Relaxed structures: Ti8PdSi2Sb4

One point defect at a time was put into Ti8PdSi2Sb4: Pd-on-Si antisite; Pd-on-Sb antisite; Ar interstitial. The perfect cell has 30 atoms. Its lattice was held, and the atoms relaxed.

A neutral Pd-on-Si antisite in Ti8PdSi2Sb4 (C2), 30-atom cell, relaxed in r2SCAN:
{"group": "C2", "cell": {"a": 11.453, "b": 10.308, "c": 9.984, "beta": 115.84}, "sites": [["Pd", "2b", 0, 0.5004, 0.5], ["Pd", "4c", 0.0051, 0, 0.2546], ["Sb", "4c", 0.1496, 0.1498, 0.963], ["Sb", "4c", 0.1513, 0.8483, 0.6867], ["Sb", "4c", 0.1518, 0.8473, 0.1841], ["Sb", "4c", 0.1536, 0.1546, 0.4688], ["Si", "2a", 0, 0.4994, 0], ["Si", "4c", 0.0002, 0.5001, 0.7479], ["Ti", "4c", 0.0796, 0.296, 0.1659], ["Ti", "4c", 0.0802, 0.7031, 0.9146], ["Ti", "4c", 0.0805, 0.7129, 0.4074], ["Ti", "4c", 0.0818, 0.2879, 0.6739], ["Ti", "4c", 0.2043, 0.4198, 0.9802], ["Ti", "4c", 0.2048, 0.5776, 0.2233], ["Ti", "4c", 0.2108, 0.4207, 0.4795], ["Ti", "4c", 0.211, 0.5819, 0.7333]]}

A neutral Pd-on-Si antisite in Ti8PdSi2Sb4 (C2), 30-atom cell, relaxed in PBEsol (doubtful: it relaxed to a cell whose proportions differ from the given one's by over 8%):
{"group": "C2", "cell": {"a": 11.356, "b": 10.218, "c": 9.908, "beta": 115.87}, "sites": [["Pd", "2a", 0, 0.5002, 0], ["Pd", "4c", 0.0038, 0, 0.7536], ["Sb", "4c", 0.1495, 0.15, 0.465], ["Sb", "4c", 0.151, 0.8477, 0.6823], ["Sb", "4c", 0.151, 0.8486, 0.1849], ["Sb", "4c", 0.1527, 0.1537, 0.9695], ["Si", "2b", 0, 0.4995, 0.5], ["Si", "4c", 0.0004, 0.5001, 0.2476], ["Ti", "4c", 0.0798, 0.2955, 0.667], ["Ti", "4c", 0.0807, 0.7041, 0.4139], ["Ti", "4c", 0.081, 0.7132, 0.9072], ["Ti", "4c", 0.0825, 0.2873, 0.1745], ["Ti", "4c", 0.2056, 0.578, 0.7235], ["Ti", "4c", 0.2056, 0.4197, 0.4814], ["Ti", "4c", 0.211, 0.4201, 0.981], ["Ti", "4c", 0.2115, 0.5821, 0.2315]]}

A neutral Pd-on-Sb antisite in Ti8PdSi2Sb4 (C2), 30-atom cell, relaxed in r2SCAN:
30
Lattice="5.1539 -5.1539 -2.496 5.1539 5.1539 -2.496 0 0 9.9842" pbc="T T T"
Sb 8.76 1.528 -1.378
Ti 4.315 -2.111 -1.26
Ti 7.248 -0.823 -1.252
Ti 5.975 2.11 -1.265
Ti 3.001 0.79 -1.223
Sb 3.577 3.557 -1.112
Si 5.155 -0.009 -0.005
Ti 3.056 -0.835 1.226
Ti 7.278 0.824 1.213
Ti 5.977 -2.146 1.255
Ti 4.347 2.096 1.267
Sb 8.742 -1.551 1.37
Sb 1.566 1.559 1.388
Si 5.169 -0.018 2.491
Sb 1.578 -1.559 3.61
Ti 4.382 -2.168 3.7
Ti 3.038 0.827 3.747
Ti 5.953 2.123 3.716
Ti 7.267 -0.856 3.782
Pd 6.864 -3.427 3.92
Si 5.143 -0.009 4.991
Pd 10.28 0.014 4.987
Pd 0.104 0.065 5.059
Sb 3.567 -3.566 6.088
Sb 6.677 3.572 6.098
Ti 2.962 -0.752 6.22
Ti 7.27 0.79 6.231
Ti 5.958 -2.132 6.258
Ti 4.276 2.102 6.257
Si 5.126 0.004 7.486

A neutral Pd-on-Sb antisite in Ti8PdSi2Sb4 (C2), 30-atom cell, relaxed in PBEsol (doubtful: it relaxed to a cell whose proportions differ from the given one's by over 8%):
30
Lattice="5.1092 -5.1092 -2.4771 5.1092 5.1092 -2.4771 0 0 9.9083" pbc="T T T"
Sb 8.69 1.506 -1.385
Ti 4.274 -2.108 -1.258
Ti 5.928 2.094 -1.262
Ti 7.193 -0.824 -1.237
Ti 2.963 0.784 -1.215
Sb 3.552 3.529 -1.085
Si 5.106 -0.012 -0.006
Ti 3.017 -0.834 1.211
Ti 7.22 0.822 1.196
Ti 5.931 -2.134 1.257
Ti 4.302 2.086 1.263
Sb 8.675 -1.526 1.368
Sb 1.55 1.541 1.388
Si 5.121 -0.017 2.473
Sb 1.559 -1.54 3.567
Ti 4.349 -2.167 3.661
Ti 3.003 0.827 3.729
Ti 5.903 2.114 3.682
Ti 7.216 -0.841 3.756
Pd 6.808 -3.394 3.918
Si 5.097 -0.011 4.951
Pd 10.186 0.011 4.95
Pd 0.118 0.082 5.035
Sb 3.533 -3.53 6.035
Sb 6.619 3.539 6.045
Ti 5.911 -2.13 6.205
Ti 2.915 -0.738 6.161
Ti 7.216 0.784 6.177
Ti 4.242 2.093 6.214
Si 5.081 -0.003 7.426

A neutral Ar interstitial in Ti8PdSi2Sb4 (C2), 30-atom cell, relaxed in r2SCAN:
31
Lattice="5.1539 -5.1539 -2.496 5.1539 5.1539 -2.496 0 0 9.9842" pbc="T T T"
Sb 8.7 -1.511 -3.52
Pd 5.196 5.018 -2.415
Sb 6.777 -3.518 -1.336
Ti 4.356 -2.106 -1.295
Ti 7.212 -0.785 -1.291
Ti 3.08 0.858 -1.308
Sb 8.41 1.737 -1.335
Ti 5.771 2.172 -1.306
Si 5.15 -0.029 -0.061
Ti 5.96 -2.136 1.18
Ti 3.017 -0.746 1.169
Ti 7.374 0.555 1.19
Ti 4.399 2.014 1.202
Sb 6.947 3.185 1.207
Pd 10.241 0.019 2.24
Si 5.205 -0.081 2.452
Sb 3.631 3.438 3.474
Ti 4.474 -2.217 3.695
Ti 7.369 -0.793 3.729
Ar 0.439 0.371 3.725
Ti 3.089 0.678 3.676
Ti 6.024 2.029 3.663
Si 5.195 -0.043 4.933
Ti 4.455 2.143 6.146
Ti 5.995 -2.112 6.187
Ti 3.081 -0.834 6.159
Ti 7.24 0.832 6.195
Sb 1.755 1.633 6.214
Sb 3.614 -3.561 6.252
Si 5.141 0.004 7.416
Sb 1.653 -1.569 8.575

A neutral Ar interstitial in Ti8PdSi2Sb4 (C2), 30-atom cell, relaxed in PBEsol (doubtful: it relaxed to a cell whose proportions differ from the given one's by over 8%):
31
Lattice="5.1092 -5.1092 -2.4771 5.1092 5.1092 -2.4771 0 0 9.9083" pbc="T T T"
Sb 8.626 -1.502 -3.49
Pd 5.136 5 -2.397
Sb 6.73 -3.483 -1.323
Ti 4.324 -2.107 -1.293
Ti 7.154 -0.78 -1.28
Ti 3.038 0.848 -1.299
Sb 8.351 1.707 -1.317
Ti 5.733 2.153 -1.296
Si 5.1 -0.035 -0.06
Ti 5.903 -2.137 1.174
Ti 2.981 -0.749 1.169
Ti 7.311 0.561 1.18
Ti 4.36 2.002 1.187
Sb 6.871 3.171 1.191
Pd 10.175 -0.003 2.225
Si 5.162 -0.079 2.434
Sb 3.591 3.407 3.442
Ti 3.049 0.673 3.65
Ti 5.966 2.028 3.642
Ti 4.425 -2.205 3.665
Ti 7.32 -0.789 3.701
Ar 0.465 0.399 3.689
Si 5.15 -0.042 4.895
Ti 5.945 -2.105 6.137
Ti 3.039 -0.826 6.115
Ti 7.191 0.822 6.144
Ti 4.411 2.14 6.106
Sb 3.571 -3.52 6.179
Sb 1.737 1.623 6.161
Si 5.094 0.002 7.358
Sb 1.651 -1.566 8.537
